Relaxed surfaces of SbAg3O4 (P4122)

Miller indices refer to the conventional cell with roughly a = 7.0 Å, c = 8.9 Å. A slab's termination, or an adsorbate's site, needn't be the most stable one. Unless it was free, the lattice is the bulk crystal's, which may come from another functional.

A (110) slab (36 Ag, 48 O and 12 Sb atoms), relaxed in r2SCAN with the first 32 atoms held:
96
Lattice="8.7347 0 0 0 10.1105 0 0 0 27.7462" pbc="T T F"
O 4.543 1.07 12.255
Ag 4.367 4.144 12.257
Ag 2.184 5.967 12.257
O 2.008 9.041 12.255
O 8.559 0.91 12.415
O 6.694 3.077 12.448
O 8.592 7.033 12.448
O 6.726 9.201 12.415
Sb 6.551 1.117 12.462
Sb 0 8.994 12.462
Ag 0 3.729 12.672
Ag 6.551 6.381 12.672
Ag 2.184 1.513 12.858
Ag 4.367 8.598 12.858
O 2.041 3.953 13.324
O 4.51 6.158 13.324
O 6.408 1.103 14.423
O 0.143 9.008 14.423
Ag 6.551 3.543 14.888
Ag 0 6.568 14.888
Ag 4.367 1.326 15.075
Ag 2.184 8.784 15.075
O 2.326 1.978 15.298
Sb 2.184 3.939 15.284
O 4.192 4.145 15.331
O 2.359 5.965 15.331
Sb 4.367 6.172 15.284
O 4.225 8.132 15.298
Ag 0 0.912 15.489
O 0.175 3.985 15.491
O 6.376 6.125 15.491
Ag 6.551 9.199 15.489
O 1.686 4.555 6.165
O 4.865 5.555 6.165
Ag 3.657 3.703 6.844
Ag 2.894 6.408 6.844
O 7.013 4.001 6.941
O 8.273 6.11 6.941
Sb 0.211 4.12 7.25
Sb 6.34 5.991 7.25
O 0.38 2.187 7.363
O 6.171 7.923 7.363
Ag 5.857 2.383 7.62
Ag 0.694 7.727 7.62
Ag 2.379 1.464 7.695
Ag 4.172 8.647 7.695
O 4.479 0.953 8.257
O 2.072 9.157 8.257
Ag 8.097 1.462 9.14
O 0.498 4.442 9.113
O 6.053 5.669 9.113
Ag 7.188 8.649 9.14
Ag 2.443 3.82 9.689
Ag 4.108 6.291 9.689
Sb 4.371 1.083 10.237
O 4.311 3.042 10.237
O 2.24 7.068 10.237
Sb 2.18 9.028 10.237
O 2.367 0.934 10.314
O 4.184 9.176 10.314
O 6.389 1.05 10.426
O 0.162 9.06 10.426
Ag 6.63 4.049 10.453
Ag 8.656 6.061 10.453
Ag 2.262 1.006 17.294
O 2.022 4.005 17.32
O 4.529 6.106 17.32
Ag 4.289 9.104 17.294
O 6.734 4.121 17.432
O 8.551 5.99 17.432
O 8.678 2.013 17.509
Sb 0.003 3.973 17.509
Sb 6.548 6.138 17.509
O 6.608 8.097 17.509
Ag 6.81 1.236 18.057
Ag 8.476 8.875 18.057
O 4.865 0.613 18.633
Ag 3.73 3.593 18.606
Ag 2.821 6.517 18.606
O 1.686 9.497 18.633
O 0.112 4.102 19.489
O 6.439 6.008 19.489
Ag 1.489 2.672 20.126
Ag 6.746 3.592 20.052
Ag 8.539 6.519 20.052
Ag 5.062 7.439 20.126
O 4.747 2.868 20.384
O 1.804 7.242 20.384
Sb 4.578 0.936 20.496
Sb 1.973 9.175 20.496
O 2.645 1.054 20.805
O 3.906 9.056 20.805
Ag 8.025 1.352 20.902
Ag 7.261 8.758 20.902
O 6.054 0.5 21.581
O 0.497 9.61 21.581

A (001) slab (24 Ag, 32 O and 8 Sb atoms), relaxed in r2SCAN with the first 32 atoms held:
64
Lattice="7.1492 0 0 0 7.1492 0 0 0 30.0366" pbc="T T F"
O 2.956 1.396 11.6
O 0.113 5.749 11.567
Sb 1.579 0 11.743
Ag 5.01 0 11.743
Ag 2.285 3.575 11.743
Ag 5.45 3.575 11.743
O 0.113 1.4 11.918
O 2.956 5.753 11.885
O 1.4 0.113 13.751
O 5.753 2.956 13.784
Sb 0 1.579 13.926
Ag 3.575 2.285 13.926
Ag 0 5.01 13.926
Ag 3.575 5.45 13.926
O 5.749 0.113 14.102
O 1.396 2.956 14.069
O 7.036 1.4 15.935
O 4.194 5.753 15.967
Ag 2.139 0 16.11
Sb 5.57 0 16.11
Ag 1.699 3.575 16.11
Ag 4.864 3.575 16.11
O 4.194 1.396 16.253
O 7.036 5.749 16.286
O 5.749 7.036 18.118
O 1.396 4.194 18.151
Ag 3.575 1.699 18.294
Ag 0 2.139 18.294
Ag 3.575 4.864 18.294
Sb 0 5.57 18.294
O 5.753 4.194 18.436
O 1.4 7.036 18.469
O 0.169 1.053 6.695
O 4.31 6.188 6.834
Ag 4.998 3.956 7.203
Ag 2.245 7.13 7.202
Sb 5.755 0.156 7.407
O 4.646 1.778 7.606
O 6.969 5.65 7.568
Ag 0.946 2.726 7.752
O 1.372 4.1 9.353
Ag 3.497 4.83 9.45
O 5.822 7.06 9.39
Ag 3.559 1.707 9.491
Sb 0.041 5.531 9.539
O 5.664 4.29 9.742
O 1.469 6.96 9.728
Ag 6.521 2.076 9.818
Ag 5.073 0.628 20.218
O 2.859 1.485 20.294
O 0.189 5.68 20.309
Ag 5.442 3.59 20.546
Sb 1.618 7.108 20.498
O 0.089 1.327 20.646
Ag 2.319 3.652 20.587
O 3.049 5.777 20.683
Ag 4.424 6.203 22.284
O 5.371 2.503 22.43
O 1.499 0.18 22.469
Sb 6.993 1.394 22.629
Ag 3.193 2.151 22.834
Ag 0.019 4.905 22.835
O 0.961 2.839 23.203
O 6.096 6.98 23.341

A (111) slab (36 Ag, 48 O and 12 Sb atoms), relaxed in r2SCAN with the first 40 atoms held:
96
Lattice="10.1105 0 0 5.0553 10.0921 0 0 0 28.1889" pbc="T T F"
O 3.985 3.442 11.578
Ag 8.598 8.692 11.575
Ag 11.022 3.594 11.665
O 11.213 6.142 11.907
O 6.158 8.335 11.907
Ag 0.912 0.791 12.149
O 3.985 0.944 12.235
Ag 3.543 5.785 12.238
Ag 6.568 0.49 12.669
Ag 9.199 5.484 12.758
O 6.125 5.635 12.848
O 9.008 0.38 13.143
Sb 3.939 2.578 13.42
O 1.978 2.709 13.479
O 5.965 2.754 13.468
Ag 11.437 7.582 13.494
Ag 8.784 2.473 13.602
Sb 6.172 7.477 13.675
O 4.145 7.605 13.803
O 8.132 7.593 13.759
O 4.145 4.34 14.386
O 8.132 4.352 14.43
Sb 6.172 4.468 14.514
Ag 8.784 9.472 14.587
Ag 11.437 4.363 14.695
O 5.965 9.192 14.721
O 12.089 9.236 14.709
Sb 14.049 9.367 14.769
O 3.953 1.473 15.046
O 6.125 6.31 15.341
Ag 9.199 6.461 15.43
Ag 1.513 1.363 15.52
O 9.041 0.909 15.954
Ag 5.967 1.062 16.04
Ag 3.543 6.16 15.951
O 6.158 3.61 16.282
O 11.213 5.803 16.282
Ag 11.022 8.351 16.524
Ag 8.598 3.253 16.614
O 14.096 8.504 16.611
O 6.424 0.865 7.583
Ag 7.939 2.228 7.699
O 9.37 3.743 7.824
Ag 13.817 8.184 8.267
Ag 5.846 3.904 8.395
O 11.388 8.203 8.493
O 7.222 5.597 8.645
Ag 10.996 2.657 8.829
O 3.9 2.986 8.798
Sb 9.048 5.146 9.129
O 11.031 5.362 9.148
Sb 11.259 10.047 9.239
O 4.161 0.082 9.366
Ag 3.486 4.97 9.395
Ag 6.925 9.482 9.358
O 8.201 0.057 9.586
O 9.214 6.939 10.004
O 13.218 6.907 10.148
Ag 6.449 6.866 10.236
Sb 11.241 7.085 10.152
O 2.001 1.525 10.279
O 5.971 1.634 10.395
Sb 3.958 1.807 10.351
Ag 8.684 1.948 10.552
O 8.785 4.138 10.762
Ag 14.505 9.009 10.854
O 11.1 8.896 10.977
Ag 6.431 3.953 11.161
Ag 6.431 7.993 17.028
O 11.1 3.049 17.212
Ag 4.395 2.936 17.335
O 8.785 7.807 17.427
Ag 8.684 9.997 17.637
Sb 9.014 0.046 17.838
O 0.916 0.219 17.794
O 7.056 0.328 17.91
Sb 11.241 4.86 18.037
O 3.108 5.038 18.041
Ag 6.449 5.079 17.953
O 9.214 5.006 18.185
O 3.146 1.796 18.603
O 9.217 1.771 18.823
Ag 6.925 2.463 18.831
Ag 13.596 6.975 18.794
Sb 1.149 1.898 18.95
O 11.031 6.583 19.041
Sb 9.048 6.799 19.06
O 14.011 8.959 19.391
Ag 10.996 9.288 19.36
O 7.222 6.348 19.544
O 11.388 3.742 19.696
Ag 5.846 8.041 19.794
Ag 3.707 3.761 19.922
O 9.37 8.203 20.365
Ag 7.939 9.717 20.49
O 1.369 0.988 20.606

A (210) slab (48 Ag, 64 O and 16 Sb atoms), relaxed in r2SCAN with the first 46 atoms held:
128
Lattice="8.7347 0 0 0 15.9862 0 0 0 27.0475" pbc="T T F"
Ag 0 2.752 11.348
Ag 4.367 10.875 11.283
O 2.326 3.824 11.505
O 4.543 13.516 11.528
Ag 6.551 5.438 11.61
O 8.559 13.314 11.629
Sb 6.551 13.495 11.739
Sb 2.184 5.688 12.111
O 4.192 5.87 12.221
Ag 2.184 13.746 12.24
O 0.175 5.667 12.322
O 6.694 15.36 12.346
Ag 4.367 0.445 12.502
Ag 0 8.308 12.567
O 2.359 7.596 12.797
Sb 4.367 7.807 12.817
Ag 0 15.907 12.764
O 0.143 10.77 12.897
O 6.376 7.697 12.999
Ag 2.184 2.175 13.078
Ag 2.184 10.352 13.445
O 4.225 9.662 13.451
O 2.041 15.913 13.453
Ag 6.551 2.437 13.603
O 8.592 3.127 13.597
O 6.408 12.862 13.594
O 2.008 5.092 14.049
Ag 6.551 10.614 13.969
O 4.51 2.019 14.15
Sb 0 4.982 14.23
O 6.726 5.193 14.251
Ag 4.367 12.868 14.284
Ag 4.367 4.481 14.48
Ag 0 12.344 14.546
O 4.543 7.122 14.725
O 2.326 13.416 14.702
O 8.559 6.919 14.826
Ag 6.551 15.029 14.808
Sb 6.551 7.101 14.936
Sb 2.184 15.28 15.308
Ag 2.184 7.351 15.437
O 4.192 15.461 15.418
O 6.694 8.965 15.543
O 0.175 15.259 15.52
Ag 4.367 10.037 15.699
Ag 0 1.913 15.764
O 8.402 0.177 7.091
O 6.21 9.57 7.244
Ag 6.381 15.657 7.345
O 1.745 2.119 7.362
O 6.879 2.505 7.451
Ag 3.096 0.487 7.553
Ag 4.139 9.624 7.687
O 4.479 14.875 7.747
Ag 6.606 7.657 7.761
Sb 8.71 1.81 8.032
Ag 8.573 9.684 7.962
O 2.164 10.41 8.036
Ag 3.231 3.417 8.13
O 7.427 5.798 8.085
O 4.9 4.694 8.297
Sb 6.712 4.08 8.585
O 8.653 3.592 8.944
Ag 6.228 10.967 8.926
Ag 8.567 14.544 8.88
Sb 2.217 12.048 9.049
O 4.181 12.264 9.003
O 0.226 12.103 9.115
Ag 0.394 6.195 9.262
O 2.333 13.979 9.415
Ag 4.557 6.53 9.555
Sb 4.397 14.237 9.577
O 0.004 0.956 9.79
O 6.373 14.064 9.809
Ag 2.22 8.668 9.938
O 4.144 0.046 10.323
O 2.182 6.394 10.283
Ag 2.058 0.59 10.366
O 6.361 3.429 10.394
O 8.721 9.54 10.395
Ag 6.733 8.508 10.451
Ag 6.46 1.062 10.733
Ag 4.285 3.365 10.912
O 4.548 8.392 10.939
O 2.042 11.482 10.911
Sb 8.734 11.379 11.054
O 6.733 11.562 11.068
O 2.366 1.227 15.98
Sb 4.366 1.41 15.994
O 6.409 1.307 16.137
O 0.181 4.397 16.109
Ag 8.653 9.424 16.136
Ag 2.093 11.727 16.314
Ag 2.366 4.281 16.596
O 4.354 3.249 16.653
O 1.993 9.36 16.654
Ag 6.425 12.199 16.681
O 8.512 12.743 16.725
O 6.549 6.395 16.765
Ag 6.587 4.121 17.109
O 2.005 14.711 17.239
O 4.371 11.833 17.258
Ag 0.19 6.259 17.493
Sb 0.029 14.538 17.47
O 6.7 14.796 17.632
Ag 4.761 6.594 17.786
O 4.593 0.686 17.933
O 8.549 0.525 18.045
Sb 6.584 0.741 17.999
Ag 1.861 1.821 18.122
O 4.285 9.197 18.103
Ag 4.2 14.231 18.167
Sb 2.345 8.709 18.463
O 0.533 8.095 18.751
Ag 7.598 9.371 18.917
O 6.531 2.379 19.012
O 3.06 6.991 18.962
Sb 4.343 10.979 19.016
Ag 4.206 3.105 19.085
Ag 2.239 5.132 19.287
O 0.112 13.9 19.301
Ag 8.507 3.165 19.36
Ag 7.463 12.301 19.494
O 2.512 10.284 19.597
O 6.112 10.67 19.685
Ag 2.014 13.119 19.703
O 1.842 3.219 19.803
O 4.035 12.612 19.957
